Relaxed structures from a DFT study of Ge on Cu's site at the 1/2⟨110⟩ 60° dislocation in Cu (Fm-3m)

They can include metastable forms and reference structures, such as a clean host or a free molecule. Learned potentials proposed many of the starting structures, and made any amorphous part.

The defect in the dipole's cell (Cu629Ge), relaxed in PBEsol with the first 426 atoms held:
630
Lattice="38.3183 0 -0.6299 1.134 24.7042 0.6525 0 0 7.559" pbc="T T T"
Cu 18.339 0.992 -0.262
Cu 37.302 9.267 -0.253
Cu 22.832 0.849 -0.23
Cu 27.319 0.823 -0.156
Cu 19.851 2.97 -0.183
Cu 34.447 11.239 -0.177
Cu 31.819 0.883 -0.057
Cu 24.316 2.868 -0.147
Cu 28.772 2.868 -0.083
Cu 25.798 4.902 -0.086
Cu 21.376 4.965 -0.121
Cu 16.905 5.121 -0.135
Cu 22.924 6.986 -0.073
Cu 27.272 6.958 -0.053
Cu 31.613 7.018 -0.056
Cu 18.603 7.118 -0.092
Cu 35.933 7.139 -0.117
Cu 33.022 9.123 -0.106
Cu 30.176 11.139 -0.064
Cu 31.607 13.244 -0.091
Cu 33.232 2.956 -0.027
Cu 37.722 3.107 0.033
Cu 30.205 4.933 -0.049
Cu 34.618 5.036 -0.019
Cu 24.434 9.028 -0.037
Cu 28.729 9.04 -0.048
Cu 20.152 9.137 -0.045
Cu 25.911 11.092 -0.016
Cu 21.645 11.161 -0.004
Cu 23.115 13.19 0.03
Cu 27.36 13.18 -0.005
Cu 28.777 15.287 0.007
Cu 30.151 17.4 0.036
Cu 24.568 15.238 0.063
Cu 20.353 15.375 0.083
Cu 25.974 17.339 0.115
Cu 21.868 17.389 0.132
Cu 24.024 19.441 0.17
Cu 28.649 19.459 0.201
Cu 1.882 7.311 0.271
Cu 25.514 21.459 0.269
Cu 22.476 23.546 0.329
Cu 30.078 21.494 0.379
Cu 26.986 23.493 0.387
Cu 31.522 23.528 0.525
Cu 0.779 5.183 0.729
Cu 3.948 3.23 0.837
Cu 20.588 0.906 1.011
Cu 16.083 1.089 0.986
Cu 11.574 1.232 0.953
Cu 8.514 3.272 1.002
Cu 5.376 5.264 1.049
Cu 25.073 0.823 1.06
Cu 22.087 2.905 1.091
Cu 26.544 2.857 1.143
Cu 17.604 3.058 1.067
Cu 13.071 3.241 1.051
Cu 19.151 5.034 1.129
Cu 14.624 5.216 1.125
Cu 9.965 5.306 1.124
Cu 38.073 7.225 1.056
Cu 35.164 9.186 1.094
Cu 33.741 13.292 1.095
Cu 29.57 0.842 1.157
Cu 34.068 0.947 1.237
Cu 31.001 2.902 1.207
Cu 23.59 4.921 1.154
Cu 28.002 4.907 1.194
Cu 32.408 4.977 1.225
Cu 20.756 7.04 1.176
Cu 25.098 6.959 1.198
Cu 29.444 6.98 1.209
Cu 33.777 7.071 1.185
Cu 16.478 7.215 1.163
Cu 8.213 7.37 1.197
Cu 12.332 7.409 1.169
Cu 26.582 9.021 1.222
Cu 22.288 9.067 1.22
Cu 30.876 9.075 1.191
Cu 18.027 9.23 1.212
Cu 13.807 9.441 1.219
Cu 28.043 11.108 1.226
Cu 32.311 11.181 1.15
Cu 29.481 13.21 1.22
Cu 30.89 15.311 1.211
Cu 32.265 17.403 1.168
Cu 35.471 3.026 1.258
Cu 36.843 5.107 1.274
Cu 23.778 11.107 1.253
Cu 19.519 11.247 1.256
Cu 15.279 11.455 1.26
Cu 25.239 13.164 1.277
Cu 20.992 13.262 1.296
Cu 16.753 13.47 1.3
Cu 22.46 15.28 1.336
Cu 26.672 15.254 1.301
Cu 18.243 15.485 1.344
Cu 4.005 7.338 1.35
Cu 23.921 17.324 1.386
Cu 28.05 17.378 1.352
Cu 19.789 17.499 1.393
Cu 15.524 17.684 1.382
Cu 26.353 19.438 1.435
Cu 21.692 19.502 1.432
Cu 17.148 19.687 1.429
Cu 30.935 19.482 1.532
Cu 23.237 21.484 1.509
Cu 18.7 21.659 1.49
Cu 14.21 21.822 1.469
Cu 15.713 23.815 1.548
Cu 27.796 21.473 1.567
Cu 24.729 23.501 1.611
Cu 20.22 23.628 1.573
Cu 32.362 21.517 1.75
Cu 29.252 23.505 1.707
Cu 33.785 23.576 1.852
Cu 1.669 3.186 1.986
Cu 13.827 1.177 2.232
Cu 6.231 3.251 2.2
Cu 3.078 5.236 2.17
Cu 22.832 0.849 2.29
Cu 18.339 0.992 2.257
Cu 19.851 2.97 2.336
Cu 15.343 3.156 2.32
Cu 10.794 3.279 2.294
Cu 37.302 9.267 2.267
Cu 34.447 11.239 2.343
Cu 27.319 0.823 2.363
Cu 24.316 2.868 2.373
Cu 28.772 2.868 2.437
Cu 25.798 4.902 2.434
Cu 21.376 4.965 2.399
Cu 16.905 5.121 2.384
Cu 7.662 5.286 2.365
Cu 12.299 5.29 2.387
Cu 22.924 6.986 2.447
Cu 18.603 7.118 2.427
Cu 35.933 7.139 2.403
Cu 14.389 7.326 2.424
Cu 10.282 7.41 2.438
Cu 33.022 9.123 2.414
Cu 31.607 13.244 2.429
Cu 33.018 15.344 2.383
Cu 31.819 0.883 2.463
Cu 33.232 2.956 2.492
Cu 30.205 4.933 2.47
Cu 34.618 5.036 2.501
Cu 27.272 6.958 2.466
Cu 31.613 7.018 2.463
Cu 6.117 7.343 2.503
Cu 24.434 9.028 2.483
Cu 28.729 9.04 2.472
Cu 20.152 9.137 2.475
Cu 15.915 9.339 2.473
Cu 11.7 9.499 2.49
Cu 25.911 11.092 2.504
Cu 30.176 11.139 2.456
Cu 21.645 11.161 2.515
Cu 17.398 11.351 2.517
Cu 13.156 11.537 2.525
Cu 23.115 13.19 2.549
Cu 27.36 13.18 2.514
Cu 28.777 15.287 2.526
Cu 37.722 3.107 2.552
Cu 18.872 13.364 2.558
Cu 14.627 13.561 2.56
Cu 24.568 15.238 2.583
Cu 20.353 15.375 2.603
Cu 16.121 15.583 2.602
Cu 25.974 17.339 2.635
Cu 30.151 17.4 2.555
Cu 21.868 17.389 2.652
Cu 17.672 17.601 2.65
Cu 24.025 19.441 2.689
Cu 28.649 19.459 2.72
Cu 19.401 19.596 2.692
Cu 14.919 19.76 2.68
Cu 16.449 21.751 2.742
Cu 1.882 7.311 2.79
Cu 25.514 21.459 2.788
Cu 20.964 21.561 2.758
Cu 22.476 23.546 2.849
Cu 17.964 23.725 2.821
Cu 13.468 23.881 2.791
Cu 30.078 21.494 2.898
Cu 26.986 23.493 2.907
Cu 31.522 23.528 3.045
Cu 0.779 5.183 3.249
Cu 3.948 3.23 3.357
Cu 20.588 0.906 3.531
Cu 16.083 1.089 3.505
Cu 11.574 1.232 3.472
Cu 8.514 3.272 3.521
Cu 25.073 0.823 3.579
Cu 22.087 2.905 3.61
Cu 17.604 3.058 3.587
Cu 13.071 3.241 3.571
Cu 19.151 5.034 3.649
Cu 14.624 5.216 3.644
Cu 5.376 5.264 3.569
Cu 9.965 5.306 3.644
Cu 38.073 7.225 3.576
Cu 35.164 9.186 3.614
Cu 33.741 13.292 3.615
Cu 29.57 0.842 3.676
Cu 26.544 2.857 3.662
Cu 31.001 2.902 3.727
Cu 23.59 4.921 3.674
Cu 28.002 4.907 3.713
Cu 32.408 4.977 3.744
Cu 20.756 7.04 3.696
Cu 25.098 6.959 3.718
Cu 29.444 6.98 3.729
Cu 33.777 7.071 3.705
Cu 16.478 7.215 3.683
Cu 8.213 7.37 3.717
Cu 12.332 7.409 3.689
Cu 26.582 9.021 3.741
Cu 22.288 9.067 3.739
Cu 30.876 9.075 3.711
Cu 18.027 9.23 3.732
Cu 13.807 9.441 3.739
Cu 28.043 11.108 3.746
Cu 32.311 11.181 3.669
Cu 29.481 13.21 3.74
Cu 30.89 15.311 3.731
Cu 32.265 17.403 3.688
Cu 34.068 0.947 3.757
Cu 35.471 3.026 3.777
Cu 36.843 5.107 3.793
Cu 23.778 11.107 3.772
Cu 19.519 11.247 3.776
Cu 15.279 11.455 3.779
Cu 25.239 13.164 3.796
Cu 20.992 13.262 3.816
Cu 16.753 13.47 3.819
Cu 26.672 15.254 3.821
Cu 4.005 7.338 3.87
Cu 22.46 15.28 3.855
Cu 18.243 15.485 3.864
Cu 23.921 17.324 3.905
Cu 28.05 17.378 3.872
Cu 19.789 17.499 3.913
Cu 15.524 17.684 3.902
Cu 17.148 19.687 3.948
Cu 26.353 19.438 3.955
Cu 21.692 19.502 3.951
Cu 23.237 21.484 4.028
Cu 18.7 21.659 4.01
Cu 14.21 21.822 3.989
Cu 30.935 19.482 4.052
Cu 27.796 21.473 4.087
Cu 24.729 23.501 4.13
Cu 20.22 23.628 4.093
Cu 15.713 23.815 4.068
Cu 29.252 23.505 4.226
Cu 32.362 21.517 4.27
Cu 33.785 23.576 4.372
Cu 1.669 3.186 4.505
Cu 6.231 3.251 4.719
Cu 3.078 5.236 4.69
Cu 22.832 0.849 4.81
Cu 18.339 0.992 4.777
Cu 13.827 1.177 4.751
Cu 15.343 3.156 4.84
Cu 10.794 3.279 4.814
Cu 37.302 9.267 4.786
Cu 27.319 0.823 4.883
Cu 24.316 2.868 4.892
Cu 19.851 2.97 4.856
Cu 21.376 4.965 4.919
Cu 16.905 5.121 4.904
Cu 7.662 5.286 4.885
Cu 12.299 5.29 4.907
Cu 18.603 7.118 4.947
Cu 35.933 7.139 4.922
Cu 14.389 7.326 4.943
Cu 33.022 9.123 4.934
Cu 34.447 11.239 4.862
Cu 31.607 13.244 4.948
Cu 33.018 15.344 4.902
Cu 31.819 0.883 4.982
Cu 28.772 2.868 4.956
Cu 33.232 2.956 5.012
Cu 25.798 4.902 4.953
Cu 30.205 4.933 4.99
Cu 34.618 5.036 5.02
Cu 22.924 6.986 4.966
Cu 27.272 6.958 4.986
Cu 31.613 7.018 4.983
Cu 6.117 7.343 5.022
Cu 10.282 7.41 4.958
Cu 24.434 9.028 5.003
Cu 28.729 9.04 4.992
Cu 20.152 9.137 4.994
Cu 15.915 9.339 4.992
Cu 11.7 9.499 5.01
Cu 25.911 11.092 5.023
Cu 30.176 11.139 4.975
Cu 21.645 11.161 5.035
Cu 17.398 11.351 5.037
Cu 13.156 11.537 5.045
Cu 27.36 13.18 5.034
Cu 28.777 15.287 5.046
Cu 37.722 3.107 5.072
Cu 23.115 13.19 5.069
Cu 18.872 13.364 5.078
Cu 14.627 13.561 5.08
Cu 24.568 15.238 5.102
Cu 20.353 15.375 5.122
Cu 16.121 15.583 5.122
Cu 30.151 17.4 5.075
Cu 25.974 17.339 5.155
Cu 21.868 17.389 5.172
Cu 17.672 17.601 5.17
Cu 24.024 19.441 5.209
Cu 28.649 19.459 5.24
Cu 19.401 19.596 5.211
Cu 14.919 19.76 5.199
Cu 1.882 7.311 5.31
Cu 25.514 21.459 5.308
Cu 20.964 21.561 5.278
Cu 16.449 21.751 5.262
Cu 17.964 23.725 5.341
Cu 13.468 23.881 5.311
Cu 30.078 21.494 5.418
Cu 22.476 23.546 5.368
Cu 26.986 23.493 5.427
Cu 31.522 23.528 5.564
Cu 0.779 5.183 5.768
Cu 3.948 3.23 5.877
Cu 16.083 1.089 6.025
Cu 11.574 1.232 5.992
Cu 8.514 3.272 6.041
Cu 25.073 0.823 6.099
Cu 20.588 0.906 6.05
Cu 22.087 2.905 6.13
Cu 17.604 3.058 6.107
Cu 13.071 3.241 6.09
Cu 5.376 5.264 6.088
Cu 38.073 7.225 6.096
Cu 35.164 9.186 6.133
Cu 33.741 13.292 6.134
Cu 29.57 0.842 6.196
Cu 26.544 2.857 6.182
Cu 31.001 2.902 6.247
Cu 23.59 4.921 6.194
Cu 28.002 4.907 6.233
Cu 19.151 5.034 6.168
Cu 14.624 5.216 6.164
Cu 9.965 5.306 6.164
Cu 20.756 7.04 6.215
Cu 25.098 6.959 6.237
Cu 29.444 6.98 6.249
Cu 33.777 7.071 6.224
Cu 16.478 7.215 6.202
Cu 8.213 7.37 6.236
Cu 12.332 7.409 6.209
Cu 30.876 9.075 6.231
Cu 32.311 11.181 6.189
Cu 32.265 17.403 6.207
Cu 34.068 0.947 6.277
Cu 35.471 3.026 6.297
Cu 32.408 4.977 6.264
Cu 36.843 5.107 6.313
Cu 26.582 9.021 6.261
Cu 22.288 9.067 6.259
Cu 18.027 9.23 6.251
Cu 13.807 9.441 6.258
Cu 23.778 11.107 6.292
Cu 28.043 11.108 6.265
Cu 19.519 11.247 6.296
Cu 15.279 11.455 6.299
Cu 25.239 13.164 6.316
Cu 29.481 13.21 6.259
Cu 20.992 13.262 6.335
Cu 16.753 13.47 6.339
Cu 26.672 15.254 6.34
Cu 30.89 15.311 6.251
Cu 4.005 7.338 6.389
Cu 22.46 15.28 6.375
Cu 18.243 15.485 6.384
Cu 23.921 17.324 6.425
Cu 28.05 17.378 6.392
Cu 19.789 17.499 6.433
Cu 15.524 17.684 6.422
Cu 26.353 19.438 6.475
Cu 21.692 19.502 6.471
Cu 17.148 19.687 6.468
Cu 23.237 21.484 6.548
Cu 18.7 21.659 6.53
Cu 14.21 21.822 6.509
Cu 30.935 19.482 6.572
Cu 27.796 21.473 6.606
Cu 24.729 23.501 6.65
Cu 20.22 23.628 6.614
Cu 15.713 23.815 6.588
Cu 29.252 23.505 6.746
Cu 32.362 21.517 6.789
Cu 33.785 23.576 6.892
Cu 1.669 3.186 7.025
Cu 6.231 3.251 7.239
Cu 3.078 5.236 7.209
Cu 13.827 1.177 7.271
Cu 10.794 3.279 7.334
Cu 15.343 3.156 7.359
Cu 7.662 5.286 7.405
Cu 12.299 5.29 7.426
Cu 33.018 15.344 7.422
Cu 6.117 7.343 7.542
Cu 14.389 7.326 7.463
Cu 10.282 7.41 7.478
Cu 15.915 9.339 7.512
Cu 11.7 9.499 7.53
Cu 17.398 11.351 7.556
Cu 13.156 11.537 7.565
Cu 18.872 13.364 7.599
Cu 14.627 13.561 7.599
Cu 16.121 15.583 7.641
Cu 17.672 17.601 7.689
Cu 19.401 19.596 7.732
Cu 14.919 19.76 7.72
Cu 20.964 21.561 7.798
Cu 16.449 21.751 7.781
Cu 13.468 23.881 7.83
Cu 17.964 23.725 7.86
Cu 36.321 1.027 0.007
Cu 33.237 19.514 0.435
Cu 34.637 21.572 0.589
Cu 36.043 23.651 0.635
Cu 2.518 1.181 0.719
Cu 37.764 19.652 0.661
Cu 39.142 21.738 0.674
Cu 36.514 17.537 0.843
Cu 7.054 1.239 0.867
Cu 38.008 13.445 0.907
Cu 36.582 11.313 0.997
Cu 35.152 15.407 1.004
Cu 9.595 9.492 1.249
Cu 5.38 9.431 1.328
Cu 6.792 11.532 1.326
Cu 11.032 11.574 1.276
Cu 8.232 13.632 1.323
Cu 12.496 13.624 1.303
Cu 5.407 15.653 1.347
Cu 9.701 15.719 1.333
Cu 13.988 15.659 1.338
Cu 6.861 17.767 1.338
Cu 3.871 19.798 1.322
Cu 2.231 23.815 1.327
Cu 2.533 11.458 1.442
Cu 3.964 13.562 1.392
Cu 1.103 15.569 1.444
Cu 2.483 17.684 1.352
Cu 11.191 17.779 1.361
Cu 8.295 19.839 1.368
Cu 12.706 19.812 1.406
Cu 5.295 21.857 1.357
Cu 9.755 21.884 1.422
Cu 6.732 23.908 1.413
Cu 1.119 9.351 1.524
Cu 11.228 23.914 1.505
Cu 0.259 1.111 1.93
Cu 35.524 19.575 1.854
Cu 36.897 21.654 1.903
Cu 38.298 23.736 1.926
Cu 38.654 17.617 2.029
Cu 4.785 1.221 2.051
Cu 9.318 1.248 2.18
Cu 38.715 11.395 2.162
Cu 37.284 15.491 2.156
Cu 34.388 17.446 2.241
Cu 35.875 13.361 2.261
Cu 36.321 1.027 2.526
Cu 7.491 9.458 2.539
Cu 4.665 11.497 2.633
Cu 8.911 11.563 2.555
Cu 6.1 13.598 2.61
Cu 10.363 13.648 2.569
Cu 7.561 15.694 2.599
Cu 11.846 15.706 2.594
Ge 4.67 17.735 2.609
Cu 13.361 17.744 2.632
Cu 9.021 17.786 2.611
Cu 1.656 19.73 2.578
Cu 6.101 19.836 2.61
Cu 10.5 19.839 2.648
Cu 3.062 21.809 2.59
Cu 7.529 21.882 2.647
Cu 4.482 23.877 2.624
Cu 3.255 9.403 2.669
Cu 1.824 13.512 2.716
Cu 3.24 15.607 2.651
Cu 11.983 21.867 2.71
Cu 8.983 23.92 2.724
Cu 33.237 19.514 2.955
Cu 34.637 21.572 3.109
Cu 2.518 1.181 3.239
Cu 37.765 19.652 3.182
Cu 39.142 21.738 3.195
Cu 36.042 23.651 3.155
Cu 7.055 1.24 3.386
Cu 38.008 13.444 3.427
Cu 36.514 17.536 3.363
Cu 36.582 11.313 3.517
Cu 35.152 15.407 3.524
Cu 5.38 9.431 3.848
Cu 9.595 9.492 3.769
Cu 6.791 11.532 3.846
Cu 11.032 11.574 3.796
Cu 8.232 13.632 3.844
Cu 12.496 13.624 3.822
Cu 2.231 23.815 3.847
Cu 3.963 13.561 3.913
Cu 5.406 15.651 3.887
Cu 9.701 15.72 3.854
Cu 13.988 15.659 3.858
Cu 2.482 17.682 3.893
Cu 6.861 17.766 3.877
Cu 11.191 17.779 3.881
Cu 3.871 19.796 3.865
Cu 8.295 19.839 3.888
Cu 12.705 19.812 3.926
Cu 5.296 21.856 3.877
Cu 9.756 21.884 3.941
Cu 6.733 23.908 3.932
Cu 1.12 9.35 4.044
Cu 2.533 11.458 3.962
Cu 1.104 15.567 3.965
Cu 11.227 23.914 4.025
Cu 0.259 1.111 4.45
Cu 35.524 19.575 4.375
Cu 36.897 21.654 4.422
Cu 38.298 23.736 4.447
Cu 38.656 17.62 4.549
Cu 4.785 1.219 4.572
Cu 9.318 1.248 4.7
Cu 38.716 11.395 4.682
Cu 37.286 15.493 4.675
Cu 35.876 13.362 4.781
Cu 34.388 17.446 4.761
Cu 36.32 1.028 5.046
Cu 7.492 9.458 5.059
Cu 8.912 11.563 5.075
Cu 6.101 13.601 5.131
Cu 10.363 13.648 5.089
Cu 7.554 15.7 5.12
Cu 11.846 15.705 5.113
Cu 4.669 17.731 5.146
Cu 9.02 17.783 5.133
Cu 1.665 19.724 5.098
Cu 6.092 19.824 5.14
Cu 3.06 21.806 5.111
Cu 4.48 23.874 5.143
Cu 3.256 9.405 5.189
Cu 4.666 11.5 5.152
Cu 1.826 13.514 5.236
Cu 3.247 15.619 5.178
Cu 13.361 17.744 5.152
Cu 10.498 19.837 5.167
Cu 7.526 21.878 5.168
Cu 11.981 21.866 5.23
Cu 8.983 23.92 5.244
Cu 33.237 19.514 5.474
Cu 34.637 21.572 5.629
Cu 37.768 19.653 5.701
Cu 39.143 21.736 5.714
Cu 36.043 23.651 5.675
Cu 2.518 1.18 5.758
Cu 7.054 1.239 5.906
Cu 38.01 13.446 5.947
Cu 36.515 17.538 5.882
Cu 36.582 11.314 6.037
Cu 35.153 15.407 6.043
Cu 9.596 9.492 6.288
Cu 11.032 11.574 6.316
Cu 12.496 13.624 6.342
Cu 5.38 9.432 6.368
Cu 6.792 11.532 6.365
Cu 3.966 13.563 6.432
Cu 8.233 13.634 6.364
Cu 5.405 15.669 6.396
Cu 9.699 15.718 6.373
Cu 13.988 15.659 6.377
Cu 2.496 17.686 6.401
Cu 6.846 17.764 6.387
Cu 11.19 17.778 6.4
Cu 3.875 19.78 6.374
Cu 8.294 19.835 6.407
Cu 12.704 19.812 6.446
Cu 5.291 21.854 6.396
Cu 2.231 23.814 6.366
Cu 2.533 11.46 6.482
Cu 1.103 15.572 6.485
Cu 9.753 21.882 6.461
Cu 6.732 23.904 6.452
Cu 11.226 23.913 6.545
Cu 1.119 9.351 6.564
Cu 35.524 19.575 6.893
Cu 36.896 21.654 6.942
Cu 0.259 1.111 6.969
Cu 38.298 23.736 6.965
Cu 4.785 1.219 7.091
Cu 38.655 17.62 7.067
Cu 9.318 1.248 7.22
Cu 38.715 11.396 7.202
Cu 37.285 15.493 7.196
Cu 35.875 13.362 7.3
Cu 34.388 17.446 7.281
Cu 7.491 9.458 7.579
Cu 8.911 11.563 7.594
Cu 6.101 13.601 7.648
Cu 10.363 13.648 7.609
Cu 7.554 15.701 7.64
Cu 11.846 15.705 7.633
Cu 4.669 17.733 7.631
Cu 1.665 19.725 7.618
Cu 6.092 19.826 7.641
Cu 3.06 21.807 7.628
Cu 3.256 9.405 7.708
Cu 4.666 11.5 7.672
Cu 3.247 15.62 7.68
Cu 13.361 17.744 7.672
Cu 9.019 17.783 7.651
Cu 10.498 19.837 7.687
Cu 7.526 21.879 7.687
Cu 11.981 21.866 7.749
Cu 4.48 23.874 7.664
Cu 1.826 13.516 7.755
Cu 8.982 23.92 7.764

The defect in the perfect supercell (Cu242Ge), relaxed in PBEsol with the first 39 atoms held:
243
Lattice="19.6389 0 1.2598 10.9105 18.5157 1.2598 0 0 7.559" pbc="T T T"
Cu 6.546 6.172 1.26
Cu 8.001 8.229 1.26
Cu 7.274 4.115 2.52
Cu 8.728 6.172 2.52
Cu 5.819 8.229 2.52
Cu 10.183 8.229 2.52
Cu 16.002 10.287 2.52
Cu 20.366 10.287 2.52
Cu 17.457 12.344 2.52
Cu 18.912 14.401 2.52
Cu 6.546 6.172 3.78
Cu 8.001 8.229 3.78
Cu 18.184 10.287 3.78
Cu 22.548 10.287 3.78
Cu 19.639 12.344 3.78
Cu 7.274 4.115 5.039
Cu 8.728 6.172 5.039
Cu 5.819 8.229 5.039
Cu 10.183 8.229 5.039
Cu 16.002 10.287 5.039
Cu 20.366 10.287 5.039
Cu 17.457 12.344 5.039
Cu 18.912 14.401 5.039
Cu 6.546 6.172 6.299
Cu 8.001 8.229 6.299
Cu 18.184 10.287 6.299
Cu 22.548 10.287 6.299
Cu 19.639 12.344 6.299
Cu 7.274 4.115 7.559
Cu 8.728 6.172 7.559
Cu 5.819 8.229 7.559
Cu 10.183 8.229 7.559
Cu 16.002 10.287 7.559
Cu 20.366 10.287 7.559
Cu 17.457 12.344 7.559
Cu 18.912 14.401 7.559
Cu 18.184 10.287 8.819
Cu 22.548 10.287 8.819
Cu 19.639 12.344 8.819
Cu 0.024 0 0.009
Cu 2.192 -0.002 1.262
Cu 6.548 0 1.26
Cu 10.905 -0.001 1.26
Cu 15.252 0 1.271
Cu 3.642 2.057 1.26
Cu 8 2.058 1.261
Cu 12.358 2.058 1.261
Cu 16.72 2.078 1.269
Cu 5.093 4.114 1.26
Cu 9.454 4.115 1.26
Cu 13.816 4.12 1.26
Cu 10.91 6.172 1.26
Cu 15.274 6.176 1.259
Cu 12.365 8.229 1.259
Cu 9.456 10.284 1.26
Cu 13.82 10.287 1.259
Cu 10.911 12.339 1.26
Cu 12.369 14.396 1.261
Cu 4.37 -0.001 2.52
Cu 8.726 0 2.52
Cu 13.084 0.002 2.521
Cu 17.456 0 2.539
Cu 1.461 2.055 2.519
Cu 5.821 2.057 2.52
Cu 10.179 2.057 2.52
Cu 14.539 2.063 2.52
Cu 18.918 2.066 2.527
Cu 2.91 4.113 2.519
Cu 11.636 4.115 2.519
Cu 15.997 4.122 2.52
Cu 20.368 4.116 2.519
Cu 4.364 6.172 2.52
Cu 13.091 6.175 2.519
Cu 17.456 6.177 2.519
Cu 21.822 6.172 2.519
Cu 14.547 8.231 2.518
Cu 18.912 8.232 2.52
Cu 23.276 8.23 2.52
Cu 7.274 10.285 2.521
Cu 11.639 10.285 2.519
Cu 24.73 10.287 2.52
Cu 8.729 12.339 2.52
Cu 13.094 12.341 2.519
Cu 21.821 12.344 2.52
Cu 26.185 12.341 2.52
Cu 10.188 14.394 2.522
Cu 14.55 14.401 2.519
Cu 23.273 14.4 2.52
Cu 27.641 14.393 2.522
Cu 29.103 16.438 2.532
Cu 11.648 16.453 2.52
Cu 16.006 16.459 2.52
Cu 20.363 16.459 2.519
Cu 24.724 16.456 2.521
Cu 6.548 0 3.78
Cu 10.905 0.001 3.779
Cu 15.268 0.005 3.781
Cu 3.642 2.057 3.78
Cu 8 2.057 3.779
Cu 12.359 2.06 3.779
Cu 16.723 2.063 3.778
Cu 5.093 4.115 3.779
Cu 9.455 4.114 3.78
Cu 13.816 4.118 3.779
Cu 18.181 4.121 3.778
Cu 10.91 6.172 3.779
Cu 15.273 6.177 3.78
Cu 19.638 6.172 3.779
Cu 12.364 8.23 3.78
Cu 16.729 8.232 3.779
Cu 21.094 8.229 3.779
Cu 9.457 10.284 3.78
Cu 13.821 10.286 3.779
Cu 10.912 12.339 3.78
Cu 15.275 12.345 3.78
Cu 24.003 12.344 3.78
Cu 12.37 14.398 3.78
Cu 16.73 14.402 3.78
Cu 21.093 14.401 3.78
Cu 25.457 14.399 3.781
Cu 26.906 16.448 3.791
Cu 13.826 16.456 3.78
Cu 18.185 16.459 3.78
Cu 22.544 16.459 3.779
Cu 10.918 18.511 3.779
Cu 0.023 0 5.028
Cu 4.37 0.001 5.039
Cu 8.727 0 5.04
Cu 13.083 0.002 5.038
Cu 17.458 0 5.022
Cu 1.462 2.06 5.038
Cu 5.822 2.058 5.04
Cu 10.18 2.057 5.039
Cu 14.538 2.063 5.04
Cu 18.919 2.068 5.029
Cu 2.912 4.116 5.039
Cu 11.636 4.115 5.04
Cu 15.998 4.122 5.038
Cu 20.367 4.117 5.038
Cu 4.364 6.172 5.039
Cu 13.091 6.175 5.04
Cu 17.456 6.177 5.039
Cu 21.822 6.172 5.039
Cu 14.547 8.231 5.041
Cu 18.911 8.231 5.038
Cu 23.276 8.23 5.04
Cu 7.274 10.284 5.039
Cu 11.638 10.285 5.041
Cu 24.731 10.287 5.04
Cu 8.729 12.339 5.04
Cu 13.094 12.341 5.04
Cu 21.821 12.345 5.04
Cu 26.186 12.344 5.04
Cu 10.188 14.393 5.04
Cu 14.55 14.401 5.04
Cu 23.275 14.403 5.04
Cu 27.643 14.395 5.041
Cu 11.646 16.452 5.04
Cu 16.006 16.459 5.039
Cu 20.365 16.459 5.039
Cu 24.725 16.461 5.04
Cu 29.101 16.452 5.042
Cu 13.101 18.514 5.038
Cu 2.193 0.002 6.299
Cu 6.548 0 6.299
Cu 10.906 -0.001 6.299
Cu 15.251 0.001 6.29
Cu 3.644 2.059 6.299
Cu 8.001 2.058 6.299
Cu 12.358 2.057 6.299
Cu 16.721 2.078 6.288
Cu 5.094 4.116 6.299
Cu 9.454 4.115 6.299
Cu 13.816 4.12 6.298
Cu 18.184 4.123 6.297
Cu 10.91 6.173 6.299
Cu 15.275 6.177 6.3
Cu 19.639 6.175 6.299
Cu 12.365 8.229 6.3
Cu 16.73 8.232 6.299
Cu 21.094 8.229 6.299
Cu 9.456 10.284 6.299
Cu 13.82 10.287 6.3
Cu 10.911 12.339 6.3
Cu 15.275 12.344 6.3
Cu 24.002 12.344 6.3
Cu 12.369 14.396 6.299
Cu 16.731 14.401 6.299
Cu 21.092 14.402 6.299
Cu 25.457 14.4 6.3
Cu 26.907 16.449 6.292
Cu 13.828 16.458 6.299
Cu 18.185 16.458 6.298
Cu 22.543 16.459 6.3
Cu 4.369 0.002 7.559
Cu 8.727 0 7.559
Cu 13.082 -0.001 7.56
Ge 17.457 0 7.56
Cu 1.462 2.058 7.559
Cu 5.822 2.058 7.56
Cu 10.179 2.057 7.559
Cu 14.531 2.067 7.559
Cu 18.926 2.078 7.558
Cu 2.913 4.114 7.559
Cu 11.636 4.115 7.559
Cu 15.999 4.123 7.559
Cu 20.37 4.119 7.558
Cu 4.365 6.172 7.559
Cu 13.092 6.174 7.559
Cu 17.457 6.179 7.559
Cu 21.822 6.173 7.559
Cu 14.547 8.231 7.559
Cu 18.912 8.232 7.559
Cu 23.276 8.229 7.559
Cu 7.273 10.284 7.559
Cu 11.638 10.285 7.559
Cu 24.73 10.285 7.559
Cu 8.728 12.337 7.559
Cu 13.093 12.342 7.559
Cu 21.82 12.345 7.559
Cu 26.184 12.34 7.559
Cu 10.186 14.393 7.56
Cu 14.55 14.401 7.56
Cu 23.272 14.402 7.56
Cu 27.64 14.393 7.559
Cu 11.655 16.448 7.559
Cu 29.105 16.438 7.55
Cu 16.006 16.459 7.559
Cu 20.363 16.458 7.559
Cu 24.723 16.458 7.56
Cu 18.184 4.122 8.819
Cu 19.64 6.176 8.819
Cu 16.729 8.232 8.819
Cu 21.095 8.231 8.819
Cu 15.276 12.343 8.819
Cu 24.002 12.343 8.819
Cu 16.731 14.401 8.819
Cu 21.091 14.4 8.819
Cu 25.454 14.396 8.82
Cu 26.898 16.438 8.821
Cu 13.828 16.459 8.819
Cu 18.184 16.458 8.819
Cu 22.541 16.457 8.819
